Relaxed point defects in Li4Cs8SbAs3Ge12 (R3)

Each is one defect in a periodic cell, named by the atoms that it adds and removes. Nearby atoms may have rearranged, and its site needn't be the most stable one. Unless it was free, the lattice is the bulk crystal's, which may come from another functional.

Sb in place of one Cs atom (As6Cs15Ge24Li8Sb3, charge -4), relaxed in r2SCAN:
56
Lattice="-6.8045 -11.7858 0 -13.609 0 0 0 -7.8572 -11.1943" pbc="T T T"
Cs -13.611 -15.646 -10.045
Cs -6.666 -15.786 -9.813
Cs -10.236 -9.877 -9.773
Sb -1.047 -8.521 -9.769
Ge -16.929 -13.907 -9.734
Ge -10.177 -13.806 -9.653
Sb -3.41 -10.156 -9.748
Ge -7.032 -7.739 -9.708
Cs -16.941 -17.549 -8.504
Cs -6.512 -11.653 -8.518
Cs -3.621 -6.232 -8.507
Cs -13.797 -11.815 -8.332
Li -13.631 -7.855 -7.241
Li -17.112 -13.674 -7.103
Li -10.178 -13.686 -6.997
Li -6.74 -7.944 -7.02
Ge -14.904 -14.973 -6.251
Ge -12.362 -15.015 -6.336
Ge -6.843 -5.393 -6.276
Ge -13.592 -5.423 -6.153
As -19.175 -15.02 -6.075
Ge -8.084 -15.037 -6.089
As -10.205 -11.205 -6.073
Ge -11.494 -9.04 -6.136
Ge -8.961 -9.039 -6.086
Ge -16.938 -11.246 -6.009
Ge -15.694 -9.084 -5.928
As -4.593 -9.097 -5.935
Cs -6.729 -11.81 -4.334
Cs -13.515 -11.802 -4.224
Cs -10.17 -5.9 -4.233
Cs -3.287 -5.92 -4.138
Ge -10.228 -9.758 -4.021
Ge -13.619 -4.014 -4.022
Sb -6.729 -3.927 -3.997
Ge -16.968 -9.869 -3.851
Cs -17.047 -13.647 -2.76
Cs -13.668 -7.914 -2.8
Cs -6.594 -7.913 -2.687
Cs -3.337 -1.771 -2.337
Li -10.124 -9.925 -1.349
Li -17.219 -9.738 -1.343
Li -13.662 -3.831 -1.337
Li -6.679 -3.92 -1.15
Ge -7.707 -10.885 -0.785
Ge -13.32 -1.331 -0.774
As -16.862 -7.429 -0.655
Ge -15.069 -10.983 -0.644
Ge -4.549 -5.277 -0.578
As -12.505 -11.01 -0.533
Ge -10.13 -7.384 -0.538
As -11.419 -5.204 -0.544
Ge -8.891 -5.197 -0.508
Ge -6.948 -1.372 -0.529
Ge -18.909 -11.044 -0.063
Ge -15.923 -4.26 -0.008

Sb in place of one Cs atom (As6Cs15Ge24Li8Sb3, charge +1, atomic moments summing to 0.5 μB), relaxed in r2SCAN:
56
Lattice="-6.8045 -11.7858 0 -13.609 0 0 0 -7.8572 -11.1943" pbc="T T T"
Ge -9.985 -15.506 -11.143
Cs -6.439 -15.874 -10.101
Cs -13.568 -15.988 -9.824
Ge -16.894 -13.758 -9.666
Cs -10.159 -9.862 -9.696
Sb -13.514 -7.965 -9.685
Ge -6.942 -7.913 -9.671
Cs -3.426 -9.334 -9.632
Ge -9.821 -13.477 -9.31
Cs -13.751 -11.823 -8.453
Cs -6.53 -11.713 -8.452
Cs -10.156 -5.939 -8.45
Sb -9.796 -16.101 -8.082
Li -17.156 -13.813 -7.064
Li -6.694 -7.893 -7.034
Li -13.761 -7.954 -6.946
Li -10.452 -13.42 -6.785
Ge -0.444 -5.295 -6.606
As -19.381 -15.11 -6.419
Ge -12.439 -14.949 -6.284
Ge -6.858 -5.381 -6.254
Ge -15.001 -15.036 -6.241
Ge -8.182 -14.559 -6.143
Ge -17.034 -11.42 -6.041
Ge -15.76 -9.264 -6.032
As -4.653 -9.225 -6.038
Ge -8.969 -8.932 -6.002
Ge -11.501 -8.835 -5.954
As -10.315 -11.03 -5.9
Cs -3.501 -6.081 -4.473
Ge -13.861 -4.153 -4.352
Cs -6.844 -11.72 -4.312
Cs -13.527 -11.798 -4.232
Cs -10.226 -5.836 -4.206
Ge -17.019 -9.976 -3.974
Sb -6.816 -3.939 -3.976
Ge -10.215 -9.563 -3.874
Cs -16.996 -13.73 -2.822
Cs -6.705 -7.928 -2.843
Cs -13.761 -7.986 -2.747
Cs -3.402 -2.036 -2.644
Li -13.481 -4.093 -1.468
Li -17.028 -9.755 -1.387
Li -10.269 -10.038 -1.237
Li -6.791 -4.036 -1.213
Ge -19.069 -11.179 -0.765
Ge -13.512 -1.571 -0.764
Ge -7.989 -11.162 -0.749
Ge -15.014 -11.173 -0.57
As -12.506 -11.18 -0.558
As -16.917 -7.309 -0.555
Ge -15.654 -5.157 -0.537
Ge -4.555 -5.132 -0.54
Ge -6.938 -1.556 -0.514
Ge -8.835 -5.5 -0.423
As -11.368 -5.564 -0.118

Sb in place of one Cs atom (As6Cs15Ge24Li8Sb3, charge +3, atomic moments summing to 0.4 μB), loosely relaxed in r2SCAN:
56
Lattice="-6.8045 -11.7858 0 -13.609 0 0 0 -7.8572 -11.1943" pbc="T T T"
Sb -4.44 -10.512 -10.714
Cs -13.507 -15.64 -9.844
Cs -6.919 -15.666 -9.71
Cs -10.134 -10.004 -9.706
Ge -10.272 -13.8 -9.599
Sb -13.569 -7.77 -9.577
Ge -17.157 -13.284 -9.469
Ge -6.411 -8.368 -9.545
Cs -13.82 -11.605 -8.42
Cs -3.391 -6.143 -8.357
Cs -10.203 -5.822 -8.257
Cs -6.928 -11.902 -8.098
Li -10.25 -13.633 -7.008
Li -17.136 -13.72 -6.798
Li -13.646 -7.88 -6.785
Li -6.719 -7.944 -6.81
Ge -14.885 -14.955 -6.369
Ge -12.349 -14.967 -6.354
Ge -6.81 -5.36 -6.425
As -19.24 -15.043 -6.086
Ge -8.154 -15.021 -6.138
As -10.204 -11.182 -6.082
Ge -11.454 -9.01 -6.101
Ge -8.947 -9.028 -6.096
Ge -13.693 -5.404 -6.114
Ge -15.761 -9.111 -5.982
Ge -17.007 -11.279 -5.882
As -4.624 -9.107 -5.834
Cs -13.508 -11.77 -4.436
Cs -6.732 -11.791 -4.303
Cs -3.389 -5.909 -4.296
Cs -10.221 -5.872 -4.24
Sb -6.799 -3.96 -4.119
Ge -10.195 -9.752 -4.027
Ge -13.715 -3.949 -4.049
Ge -16.89 -9.828 -3.82
Cs -10.076 -13.631 -3.161
Cs -6.846 -7.877 -2.861
Cs -13.528 -7.82 -2.861
Cs -10.193 -2.033 -2.875
Li -7.057 -4.029 -1.464
Li -13.522 -3.85 -1.473
Li -10.173 -9.774 -1.449
Li -16.855 -9.606 -1.259
Ge -6.674 -1.527 -0.891
Ge -13.441 -1.328 -0.792
Ge -7.988 -11.042 -0.634
Ge -18.819 -11.126 -0.468
Ge -10.278 -7.367 -0.491
As -11.541 -5.193 -0.465
Ge -9.038 -5.195 -0.469
As -16.866 -6.904 -0.376
Ge -5.042 -5.24 -0.435
Ge -15.967 -4.603 -0.371
As -11.978 -11.419 -0.319
Ge -14.566 -11.186 -0.141

Sb in place of one Cs atom (As6Cs15Ge24Li8Sb3, charge -1, atomic moments summing to 0.4 μB), relaxed in r2SCAN:
56
Lattice="-6.8045 -11.7858 0 -13.609 0 0 0 -7.8572 -11.1943" pbc="T T T"
Sb -2.255 -10.696 -10.895
Cs -13.548 -15.77 -9.918
Cs -10.12 -9.863 -9.766
Ge -17.1 -14.031 -9.692
Ge -6.891 -7.834 -9.662
Ge -10.277 -13.714 -9.598
Sb -13.483 -7.693 -9.556
Cs -7.103 -15.534 -9.458
Cs -6.191 -11.468 -8.633
Cs -3.461 -6.403 -8.553
Cs -10.159 -5.881 -8.334
Cs -13.558 -11.762 -8.222
Li -17.133 -13.794 -7.02
Li -10.195 -13.627 -6.979
Li -6.759 -7.897 -6.988
Li -13.666 -7.766 -6.795
Ge -14.895 -14.966 -6.298
Ge -12.353 -14.982 -6.282
Ge -6.811 -5.37 -6.279
Ge -16.949 -11.315 -6.1
Ge -15.716 -9.153 -6.066
Ge -8.963 -9.019 -6.07
As -19.261 -14.956 -5.952
As -10.252 -11.153 -6.037
As -4.605 -9.138 -6.047
Ge -11.483 -8.969 -6.032
Ge -8.172 -14.937 -5.932
Ge -13.709 -5.325 -5.936
Cs -6.762 -11.737 -4.326
Cs -13.598 -11.745 -4.194
Cs -3.411 -6.003 -4.245
Cs -10.244 -5.804 -4.19
Ge -16.979 -9.907 -4.004
Ge -10.186 -9.721 -3.972
Sb -6.826 -3.909 -4.006
Ge -13.696 -3.862 -3.869
Cs -10.312 -13.594 -2.9
Cs -13.577 -7.831 -2.763
Cs -6.876 -7.81 -2.842
Cs -17.094 -13.678 -2.725
Li -16.773 -9.716 -1.537
Li -10.284 -9.792 -1.324
Li -13.646 -3.908 -1.247
Li -6.788 -3.938 -1.227
Ge -14.899 -11.025 -0.559
Ge -7.967 -10.827 -0.597
Ge -15.785 -5.43 -0.588
Ge -13.618 -1.336 -0.612
As -12.387 -11.107 -0.502
Ge -19.059 -10.477 -0.488
Ge -10.227 -7.292 -0.482
Ge -4.745 -5.417 -0.521
As -11.477 -5.107 -0.482
Ge -6.864 -1.436 -0.534
Ge -8.965 -5.129 -0.444
As -17.792 -7.902 -0.273

Sb in place of one Cs atom (As6Cs15Ge24Li8Sb3, charge -3, atomic moments summing to 0.4 μB), loosely relaxed in r2SCAN:
56
Lattice="-6.8045 -11.7858 0 -13.609 0 0 0 -7.8572 -11.1943" pbc="T T T"
Cs -13.62 -15.667 -10.006
Cs -6.701 -15.704 -9.798
Sb -3.142 -9.979 -9.835
Cs -10.242 -9.913 -9.773
Ge -16.934 -13.851 -9.694
Sb -14.355 -8.422 -9.738
Ge -7.008 -7.766 -9.686
Ge -10.211 -13.812 -9.645
Cs -6.349 -11.561 -8.583
Cs -16.991 -17.563 -8.488
Cs -3.583 -6.283 -8.523
Cs -13.777 -11.846 -8.285
Li -17.109 -13.734 -7.064
Li -13.662 -7.882 -7.06
Li -10.178 -13.683 -6.999
Li -6.751 -7.939 -7.004
Ge -14.893 -14.99 -6.266
Ge -12.351 -15.024 -6.329
Ge -6.828 -5.405 -6.278
Ge -8.101 -15.056 -6.095
As -19.188 -15.049 -6.07
As -10.229 -11.207 -6.068
Ge -11.505 -9.045 -6.11
Ge -8.977 -9.044 -6.099
Ge -13.616 -5.437 -6.13
Ge -16.949 -11.272 -6.028
Ge -15.727 -9.113 -5.888
As -4.616 -9.124 -5.931
Cs -6.783 -11.837 -4.426
Cs -13.524 -11.805 -4.211
Cs -10.177 -5.907 -4.23
Cs -3.318 -5.936 -4.143
Ge -10.222 -9.756 -4.018
Ge -13.642 -4.016 -4.019
Sb -6.74 -3.936 -4.003
Ge -17.035 -9.946 -3.85
Cs -17.006 -13.711 -2.801
Cs -13.674 -7.895 -2.77
Cs -6.637 -7.892 -2.696
Cs -3.371 -1.805 -2.407
Li -10.204 -9.914 -1.361
Li -17.097 -9.664 -1.337
Li -13.636 -3.861 -1.346
Li -6.734 -3.936 -1.182
Ge -13.323 -1.317 -0.883
Ge -7.802 -10.914 -0.807
Ge -15.05 -11.019 -0.612
As -16.939 -7.375 -0.585
As -12.514 -11.033 -0.527
Ge -10.159 -7.39 -0.53
As -11.443 -5.213 -0.541
Ge -8.92 -5.203 -0.498
Ge -4.564 -5.208 -0.546
Ge -6.933 -1.399 -0.516
Ge -18.965 -10.968 -0.225
Ge -15.895 -4.233 -0.008

Sb in place of one Li atom (As6Cs16Ge24Li7Sb3, charge +2), relaxed in r2SCAN:
56
Lattice="-6.8045 -11.7858 0 -13.609 0 0 0 -7.8572 -11.1943" pbc="T T T"
Cs -13.67 -15.822 -9.911
Cs -6.663 -15.747 -9.9
Cs -3.375 -9.854 -9.824
Cs -10.145 -9.736 -9.816
Ge -6.793 -7.845 -9.689
Ge -16.984 -13.749 -9.585
Sb -13.582 -7.874 -9.613
Ge -9.984 -13.959 -9.348
Cs -17.018 -17.652 -8.537
Cs -3.381 -6.12 -8.475
Cs -13.727 -11.76 -8.434
Cs -6.668 -11.68 -8.399
Li -6.504 -8.011 -7.112
Li -17.142 -13.833 -6.961
Li -13.564 -7.834 -6.87
Sb -10.663 -13.568 -6.721
Ge -12.406 -15.709 -6.455
Ge -14.886 -15.095 -6.291
As -9.723 -10.843 -6.286
As -6.031 -14.725 -6.189
Ge -13.774 -5.254 -6.208
Ge -16.861 -11.366 -6.071
Ge -15.601 -9.196 -6.059
As -4.491 -9.181 -6.091
Ge -11.311 -8.898 -6.115
Ge -8.778 -8.452 -5.99
Ge -7.299 -5.785 -6.027
Ge -8.534 -15.145 -5.925
Cs -6.709 -11.643 -4.284
Cs -13.43 -11.761 -4.241
Ge -10.027 -9.652 -4.075
Cs -3.414 -6.132 -4.121
Ge -16.896 -9.91 -4.004
Cs -10.493 -5.688 -4.013
Sb -6.772 -3.963 -4.014
Ge -13.802 -3.777 -4.016
Cs -16.971 -13.612 -2.76
Cs -13.67 -7.947 -2.738
Cs -6.729 -7.891 -2.717
Cs -3.391 -1.951 -2.618
Li -10.243 -9.857 -1.427
Li -17.001 -9.739 -1.39
Li -13.557 -3.968 -1.307
Li -6.799 -3.958 -1.218
Ge -19.135 -11.055 -0.68
Ge -8.054 -11.028 -0.679
Ge -13.599 -1.44 -0.711
Ge -14.883 -11.07 -0.557
As -12.368 -11.101 -0.579
Ge -6.827 -1.464 -0.55
As -17 -7.302 -0.466
Ge -15.737 -5.151 -0.46
Ge -4.643 -5.136 -0.462
Ge -10.28 -7.378 -0.266
Ge -8.969 -5.117 -0.194
As -11.463 -5.174 -0.064

Sb in place of one Li atom (As6Cs16Ge24Li7Sb3, charge -2), loosely relaxed in r2SCAN:
56
Lattice="-6.8045 -11.7858 0 -13.609 0 0 0 -7.8572 -11.1943" pbc="T T T"
Cs -6.743 -15.801 -10.169
Cs -13.507 -15.83 -9.827
Cs -3.413 -9.885 -9.828
Cs -10.198 -10.026 -9.719
Ge -16.965 -13.824 -9.606
Ge -10.186 -13.84 -9.623
Ge -6.835 -7.9 -9.556
Sb -13.602 -8.031 -9.496
Cs -10.164 -6.134 -8.554
Cs -13.634 -11.858 -8.377
Cs -6.762 -11.865 -8.273
Cs -3.226 -5.9 -8.25
Li -17.293 -14.157 -6.995
Li -10.165 -13.627 -6.967
Li -6.831 -7.985 -6.875
Ge -19.496 -16.087 -6.765
Ge -14.864 -15.023 -6.314
Ge -12.313 -15.038 -6.261
Ge -15.618 -9.232 -6.159
Ge -11.836 -9.125 -6.221
Ge -6.771 -5.432 -6.243
Ge -7.871 -14.695 -6.15
Ge -17.127 -11.494 -6.098
As -4.57 -9.173 -6.134
Ge -9.252 -8.933 -6.145
As -9.977 -11.297 -6.041
Sb -13.883 -6.794 -5.984
As -19.161 -14.013 -5.285
Ge -13.797 -4.463 -4.386
Cs -13.565 -11.857 -4.274
Cs -10.301 -5.875 -4.29
Cs -6.94 -11.241 -4.084
Ge -16.924 -9.962 -4.088
Ge -10.496 -9.777 -4.124
Cs -3.518 -6.133 -4.11
Sb -6.813 -3.923 -3.998
Cs -9.986 -13.804 -3.02
Cs -6.995 -7.718 -2.856
Cs -10.142 -1.924 -2.593
Cs -13.622 -8.033 -2.517
Li -13.56 -4.028 -1.674
Li -10.258 -9.913 -1.468
Li -17.09 -9.829 -1.457
Li -6.789 -3.971 -1.215
Ge -13.635 -1.522 -0.72
Ge -19.193 -11.155 -0.601
Ge -8.116 -11.141 -0.552
Ge -14.904 -11.118 -0.455
As -16.994 -7.357 -0.512
Ge -10.214 -7.421 -0.507
Ge -8.952 -5.252 -0.509
Ge -15.688 -5.218 -0.473
As -11.453 -5.233 -0.502
Ge -4.604 -5.164 -0.482
As -12.383 -11.171 -0.442
Ge -6.858 -1.518 -0.417

Sb in place of one Li atom (As6Cs16Ge24Li7Sb3, charge -4), loosely relaxed in r2SCAN:
56
Lattice="-6.8045 -11.7858 0 -13.609 0 0 0 -7.8572 -11.1943" pbc="T T T"
Cs -13.634 -15.755 -10.501
Cs -10.159 -9.888 -9.789
Cs -6.689 -15.658 -9.698
Cs -3.315 -9.829 -9.664
Sb -13.521 -7.833 -9.609
Ge -6.821 -7.737 -9.602
Ge -16.908 -13.753 -9.544
Ge -10.35 -13.815 -9.376
Cs -10.215 -17.59 -8.377
Cs -6.885 -11.71 -8.353
Cs -13.406 -11.964 -8.263
Cs -10.054 -5.82 -8.202
Ge -12.584 -15.293 -7.302
Li -17.18 -13.912 -6.9
Li -6.737 -7.769 -6.918
Li -13.59 -7.706 -6.807
Ge -8.204 -14.624 -6.387
As -10.178 -11.258 -6.212
Ge -13.988 -5.204 -6.156
Ge -14.815 -14.944 -6.127
Ge -16.982 -11.333 -6.108
Ge -15.645 -9.201 -6.126
As -4.551 -9.083 -6.11
Ge -11.349 -8.928 -6.138
Ge -8.868 -8.82 -6.103
Ge -6.916 -5.416 -5.982
As -18.725 -15.621 -5.856
Sb -10.821 -14.187 -5.732
Cs -6.811 -11.739 -4.411
Cs -13.389 -11.852 -4.212
Cs -3.49 -5.769 -4.229
Ge -13.809 -3.656 -4.214
Ge -10.098 -9.841 -4.139
Ge -16.93 -9.863 -4.047
Cs -10.021 -6.05 -3.895
Sb -6.934 -3.926 -3.733
Cs -13.607 -7.652 -3.163
Cs -10.252 -2.154 -2.924
Cs -6.752 -7.781 -2.799
Cs -3.439 -1.972 -2.356
Li -10.271 -9.735 -1.497
Li -13.554 -4.008 -1.536
Li -16.977 -9.721 -1.405
Li -6.917 -3.985 -1.15
Ge -19.137 -11.054 -0.738
Ge -8.061 -11.027 -0.674
Ge -13.597 -1.447 -0.696
Ge -14.913 -11.133 -0.541
As -12.389 -11.125 -0.535
As -17.087 -7.24 -0.475
As -11.374 -5.18 -0.461
Ge -15.786 -5.099 -0.48
Ge -6.832 -1.498 -0.376
Ge -10.121 -7.354 -0.332
Ge -4.692 -5.061 -0.339
Ge -8.896 -5.194 -0.214

Sb in place of one Li atom (As6Cs16Ge24Li7Sb3, charge +1, atomic moments summing to 0.5 μB), loosely relaxed in r2SCAN:
56
Lattice="-6.8045 -11.7858 0 -13.609 0 0 0 -7.8572 -11.1943" pbc="T T T"
Ge -10.3 -15.216 -11.192
As -11.466 -13.052 -11.176
Ge -9.021 -12.957 -11.126
Cs -3.445 -9.812 -10.013
Cs -13.717 -15.809 -9.854
Cs -6.631 -15.776 -9.881
Cs -10.147 -9.723 -9.727
Ge -6.78 -7.85 -9.715
Ge -17.006 -13.704 -9.647
Sb -13.599 -7.87 -9.647
Ge -9.832 -14.043 -8.978
Cs -13.904 -11.65 -8.563
Cs -17.089 -17.618 -8.451
Cs -3.313 -6.145 -8.417
Cs -6.634 -11.738 -8.31
Li -6.51 -7.992 -7.144
Li -17.057 -13.812 -6.996
Li -13.536 -7.848 -6.861
Sb -11.201 -13.338 -6.73
Ge -12.392 -15.775 -6.387
Ge -8.188 -14.947 -6.353
Ge -14.894 -15.149 -6.259
As -9.784 -10.895 -6.186
As -19.235 -14.991 -6.14
Ge -16.882 -11.339 -6.071
Ge -15.626 -9.174 -6.066
As -4.515 -9.159 -6.083
Ge -11.285 -8.877 -6.109
Ge -13.687 -5.355 -6.131
Ge -8.767 -8.492 -6.016
Ge -7.351 -5.809 -6.007
Cs -6.695 -11.767 -4.336
Cs -13.503 -11.696 -4.231
Cs -3.298 -6.032 -4.196
Ge -13.795 -3.814 -4.126
Ge -16.914 -9.887 -4.001
Ge -10.014 -9.602 -4.04
Cs -10.463 -5.754 -3.951
Sb -6.806 -4.001 -3.971
Cs -10.158 -13.705 -2.894
Cs -16.997 -13.661 -2.777
Cs -6.662 -7.928 -2.76
Cs -13.647 -7.903 -2.735
Li -10.239 -9.776 -1.365
Li -17.008 -9.742 -1.381
Li -13.559 -3.977 -1.422
Li -6.895 -4.001 -1.147
Ge -19.141 -11.077 -0.719
Ge -8.059 -11.035 -0.73
Ge -13.616 -1.455 -0.736
As -12.388 -11.095 -0.626
Ge -6.855 -1.46 -0.59
Ge -14.905 -11.062 -0.549
As -17.019 -7.294 -0.501
Ge -15.749 -5.147 -0.531
Ge -4.659 -5.129 -0.544

Sb in place of one Li atom (As6Cs16Ge24Li7Sb3, charge -1, atomic moments summing to 0.4 μB), loosely relaxed in r2SCAN:
56
Lattice="-6.8045 -11.7858 0 -13.609 0 0 0 -7.8572 -11.1943" pbc="T T T"
Cs -6.756 -15.838 -10.143
Cs -13.535 -15.809 -9.833
Cs -10.184 -10.012 -9.774
Cs -3.408 -9.909 -9.827
Ge -16.985 -13.827 -9.608
Ge -10.179 -13.841 -9.604
Ge -6.817 -7.907 -9.569
Sb -13.609 -8.049 -9.53
Cs -10.114 -6.129 -8.604
Cs -13.648 -11.872 -8.399
Cs -3.347 -5.962 -8.359
Cs -6.757 -11.897 -8.3
Li -17.249 -14.097 -6.987
Li -10.17 -13.653 -6.956
Li -6.791 -7.976 -6.904
Ge -19.378 -16.077 -6.752
Ge -14.858 -15.014 -6.308
Ge -12.311 -15.046 -6.269
Ge -11.759 -9.066 -6.26
Ge -7.858 -14.808 -6.166
Ge -15.621 -9.263 -6.155
Ge -6.787 -5.43 -6.236
Ge -17.118 -11.491 -6.09
As -4.566 -9.18 -6.122
Ge -9.194 -8.952 -6.149
As -10.235 -11.218 -6.037
Sb -13.954 -6.703 -6.016
As -19.169 -14.032 -5.282
Cs -10.22 -5.858 -4.254
Ge -13.728 -4.455 -4.329
Cs -13.56 -11.838 -4.249
Cs -6.974 -11.253 -4.105
Ge -16.93 -9.961 -4.073
Ge -10.467 -9.668 -4.092
Cs -3.543 -6.118 -4.107
Sb -6.804 -3.912 -3.997
Cs -10.035 -13.836 -2.941
Cs -6.942 -7.731 -2.814
Cs -10.133 -1.919 -2.605
Cs -13.653 -8.024 -2.527
Li -13.56 -4.048 -1.603
Li -10.264 -9.903 -1.435
Li -17.076 -9.835 -1.441
Li -6.8 -3.973 -1.223
Ge -13.639 -1.531 -0.743
Ge -19.188 -11.167 -0.619
Ge -8.113 -11.148 -0.58
As -12.371 -11.17 -0.453
Ge -14.89 -11.122 -0.462
As -17.018 -7.361 -0.51
Ge -10.212 -7.422 -0.487
Ge -8.946 -5.255 -0.49
Ge -15.716 -5.222 -0.479
As -11.447 -5.237 -0.476
Ge -4.63 -5.17 -0.479
Ge -6.84 -1.521 -0.431

Sb in place of one Li atom (As6Cs16Ge24Li7Sb3, charge -3, atomic moments summing to 0.4 μB), loosely relaxed in r2SCAN:
56
Lattice="-6.8045 -11.7858 0 -13.609 0 0 0 -7.8572 -11.1943" pbc="T T T"
Cs -13.671 -15.766 -10.594
Cs -10.168 -9.868 -9.804
Cs -6.706 -15.659 -9.681
Cs -3.331 -9.83 -9.669
Ge -16.943 -13.748 -9.553
Sb -13.528 -7.831 -9.603
Ge -6.812 -7.752 -9.612
Ge -10.335 -13.805 -9.41
Cs -10.218 -17.597 -8.397
Cs -13.438 -11.977 -8.268
Cs -6.915 -11.752 -8.33
Cs -10.071 -5.806 -8.224
Ge -12.7 -15.399 -7.382
Li -17.214 -13.882 -6.902
Li -6.691 -7.812 -6.944
Li -13.615 -7.723 -6.817
Ge -8.26 -14.682 -6.254
As -10.153 -11.169 -6.181
Ge -14.869 -14.989 -6.113
Ge -16.977 -11.339 -6.084
Ge -15.659 -9.201 -6.105
As -4.561 -9.105 -6.081
Ge -11.353 -8.914 -6.129
Ge -8.855 -8.851 -6.125
Ge -13.983 -5.224 -6.135
Ge -6.963 -5.475 -5.97
As -18.782 -15.559 -5.85
Sb -10.994 -14.235 -5.731
Cs -6.794 -11.764 -4.379
Cs -13.403 -11.725 -4.189
Cs -3.402 -5.892 -4.221
Ge -10.078 -9.761 -4.104
Ge -13.807 -3.723 -4.143
Ge -16.933 -9.875 -4.019
Cs -9.969 -5.981 -3.909
Sb -6.654 -3.823 -3.867
Cs -13.537 -7.633 -3.152
Cs -10.195 -2.126 -2.924
Cs -6.729 -7.809 -2.785
Cs -3.355 -1.928 -2.398
Li -10.261 -9.744 -1.464
Li -13.568 -3.998 -1.49
Li -16.957 -9.718 -1.381
Li -6.917 -3.972 -1.222
Ge -19.117 -11.042 -0.714
Ge -8.041 -11.011 -0.672
Ge -13.577 -1.434 -0.693
Ge -14.905 -11.156 -0.549
As -12.379 -11.133 -0.54
As -17.103 -7.225 -0.491
As -11.398 -5.183 -0.459
Ge -15.812 -5.079 -0.472
Ge -10.128 -7.347 -0.354
Ge -6.808 -1.513 -0.38
Ge -4.718 -5.049 -0.347
Ge -8.914 -5.173 -0.244

Sb in place of one Ge atom (As6Cs16Ge23Li8Sb3, charge -1), loosely relaxed in r2SCAN:
56
Lattice="-6.8045 -11.7858 0 -13.609 0 0 0 -7.8572 -11.1943" pbc="T T T"
Cs -6.819 -15.77 -10.483
Cs -13.576 -15.746 -9.854
Cs -10.178 -9.883 -9.75
Cs -3.424 -9.809 -9.74
Ge -10.137 -13.839 -9.577
Sb -13.615 -7.803 -9.597
Ge -6.857 -7.84 -9.597
Ge -17.059 -13.752 -9.446
Cs -17.051 -17.615 -8.432
Cs -6.801 -11.908 -8.403
Cs -10.124 -17.617 -8.316
Cs -13.625 -11.807 -8.325
As -19.354 -15.134 -7.26
Li -6.747 -7.904 -6.993
Li -10.179 -13.726 -6.919
Li -13.654 -7.786 -6.801
Li -17.237 -13.851 -6.743
Ge -12.375 -14.976 -6.262
Ge -6.834 -5.372 -6.255
Ge -14.911 -14.957 -6.21
Ge -7.984 -14.966 -6.124
As -10.24 -11.222 -6.058
Ge -8.969 -9.068 -6.096
Ge -11.489 -9.041 -6.067
Ge -13.56 -5.304 -6.077
Ge -16.962 -11.309 -6.024
Ge -15.7 -9.139 -6.02
As -4.6 -9.115 -6.049
Cs -6.734 -11.811 -4.371
Cs -10.199 -5.838 -4.269
Cs -13.515 -11.785 -4.163
Cs -3.277 -5.896 -4.153
Ge -16.981 -9.839 -3.959
Ge -10.191 -9.779 -4
Sb -6.762 -3.942 -3.965
Sb -13.519 -3.825 -3.783
Cs -6.792 -7.905 -3.048
Cs -3.303 -2.042 -2.757
Cs -13.609 -7.758 -2.732
Cs -10.175 -1.964 -2.682
Li -10.294 -9.843 -1.37
Li -17.05 -9.689 -1.335
Li -13.643 -4.037 -1.155
Li -6.784 -3.95 -1.202
Ge -19.176 -11.119 -0.721
Ge -8.108 -11.13 -0.718
Ge -13.621 -1.515 -0.622
Ge -14.928 -11.054 -0.485
As -12.409 -11.086 -0.467
Ge -10.246 -7.337 -0.52
Ge -8.981 -5.169 -0.486
Ge -6.86 -1.452 -0.462
As -16.955 -7.252 -0.382
As -11.469 -5.159 -0.375
Ge -4.595 -5.077 -0.389
Ge -15.708 -5.1 -0.262

Sb in place of one Ge atom (As6Cs16Ge23Li8Sb3, charge -3), loosely relaxed in r2SCAN:
56
Lattice="-6.8045 -11.7858 0 -13.609 0 0 0 -7.8572 -11.1943" pbc="T T T"
Cs -6.978 -15.932 -10.166
Cs -13.588 -15.772 -9.894
Cs -10.187 -9.876 -9.797
Cs -3.27 -9.894 -9.785
Ge -16.866 -13.636 -9.559
Ge -6.808 -7.87 -9.613
Ge -10.141 -13.838 -9.512
Sb -13.534 -7.834 -9.527
Cs -17.126 -17.65 -8.381
Cs -6.747 -11.952 -8.369
Cs -3.322 -5.901 -8.401
Cs -13.506 -11.727 -8.321
As -19.269 -15.068 -7.058
Li -6.728 -7.874 -6.983
Li -17.139 -13.765 -6.877
Li -10.017 -13.71 -6.819
Li -13.642 -7.7 -6.821
Ge -13.832 -5.268 -6.582
Ge -14.841 -14.887 -6.283
Ge -6.791 -5.316 -6.325
Ge -12.295 -14.937 -6.211
Ge -11.511 -8.981 -6.067
Ge -8.985 -8.956 -6.076
Ge -16.926 -11.251 -5.995
As -10.184 -11.153 -6.039
Ge -15.637 -9.076 -5.995
As -4.539 -9.044 -6.047
Ge -7.82 -14.833 -5.826
Cs -10.504 -5.573 -4.382
Cs -6.755 -11.581 -4.311
Cs -3.153 -5.758 -4.313
Cs -13.51 -11.742 -4.184
Ge -10.206 -9.687 -3.989
Sb -6.826 -3.962 -3.993
Ge -16.938 -9.758 -3.941
Sb -13.639 -3.352 -3.347
Cs -16.987 -13.667 -2.809
Cs -10.193 -13.713 -2.773
Cs -6.8 -7.829 -2.849
Cs -13.539 -7.679 -2.84
Li -10.15 -9.877 -1.351
Li -17.146 -9.814 -1.327
Li -6.801 -3.963 -1.211
Ge -13.644 -1.768 -0.965
Li -13.706 -4.249 -0.866
Ge -19.14 -11.382 -0.727
Ge -8.062 -11.337 -0.656
Ge -15.802 -5.554 -0.709
Ge -14.905 -11.071 -0.492
As -12.381 -11.081 -0.497
Ge -6.82 -1.465 -0.483
Ge -10.226 -7.365 -0.444
As -11.428 -5.174 -0.352
Ge -8.935 -5.209 -0.414
Ge -4.651 -5.193 -0.414
As -17.276 -7.49 -0.14
